Hexagonal GaHfAs2F from first principles

GaHfAs2F was modelled from GaHfN2F (P-6m2; itself a randomly generated crystal) by replacing N by As.

VASP relaxed the cell in PBEsol, with PBE PAW potentials (F, Ga_d, As, Hf_pv), a 520 eV cutoff, Gaussian smearing of 0.1 eV. A copy was also relaxed with the machine-learned potential PET-MAD-S 1.6, r2SCAN+rVV10 (our DFT code) and PBE (our DFT code).

Computing times, on virtual CPUs of a shared Intel Xeon (Granite Rapids) server
Method | k-points | One run
PBEsol (VASP) | 13×13×6 | not given
PBE (our DFT code) | 13×13×6 | 21 s on 1 CPU
r2SCAN+rVV10 (our DFT code) | 13×13×6 | 92 s on 1 CPU
HSE06 (our DFT code) | 7×7×4 | 1.9 min on 2 CPUs
PET-MAD-S 1.6 | n/a | under 1 s on 1 CPU
One run is the wall time to compute the 5-atom cell from scratch, at fixed geometry with those k-points, plus any analysis of its bands, orbitals and charges, which differs between methods.

A machine-learned potential finds that this structure, once disturbed, distorts and gains at least 39 meV per atom. The density of states is a broadened average over interpolated bands, and can be 20% or more from the value at the Fermi level itself.

The crystal is hexagonal (P-6m2). Its primitive cell in extended XYZ format, in Å:
5
Lattice="3.861 0 0 -1.9305 3.3437 0 0 0 7.8291" pbc="T T T"
As 0 2.229 2.423
As 0 2.229 5.407
F 1.93 1.115 0
Ga 0 2.229 0
Hf 1.93 1.115 3.915

Formation energy (eV/atom): PBEsol gives −0.871, PET-MAD-S 1.6 gives −1.007, r2SCAN+rVV10 gives −1.029, PBE gives −0.890
Volume per atom (Å³): PBEsol gives 20.21, PET-MAD-S 1.6 gives 20.30, r2SCAN+rVV10 gives 20.24, PBE gives 21.22
Density of states at E_F (states/eV per atom): PBEsol gives 0.13, r2SCAN+rVV10 gives 0.07, PBE gives 0.12

It has no band gap in PBEsol, and the states at the Fermi level are mainly As p and Hf d.

At 0 K, PET-MAD-S 1.6 finds it unstable, with imaginary vibration at the zone centre (down to 51i cm⁻¹).